Relaxed crystal structures

NaCuSb (F-43m), relaxed in r2SCAN:
{"group": "F-43m", "cell": {"a": 6.327}, "sites": [["Na", "4a", 0, 0, 0], ["Cu", "4c", 0.25, 0.25, 0.25], ["Sb", "4b", 0.5, 0.5, 0.5]]}

Li2Sb (F-43m), relaxed in r2SCAN:
{"group": "F-43m", "cell": {"a": 6.28}, "sites": [["Li", "4a", 0, 0, 0], ["Li", "4c", 0.25, 0.25, 0.25], ["Sb", "4b", 0.5, 0.5, 0.5]]}

LiCuSb (R-3m), relaxed in r2SCAN:
{"group": "R-3m", "cell": {"a": 4.209, "c": 21.35}, "sites": [["Li", "3a", 0, 0, 0], ["Li", "3b", 0, 0, 0.5], ["Cu", "6c", 0, 0, 0.1303], ["Sb", "6c", 0, 0, 0.2522]]}
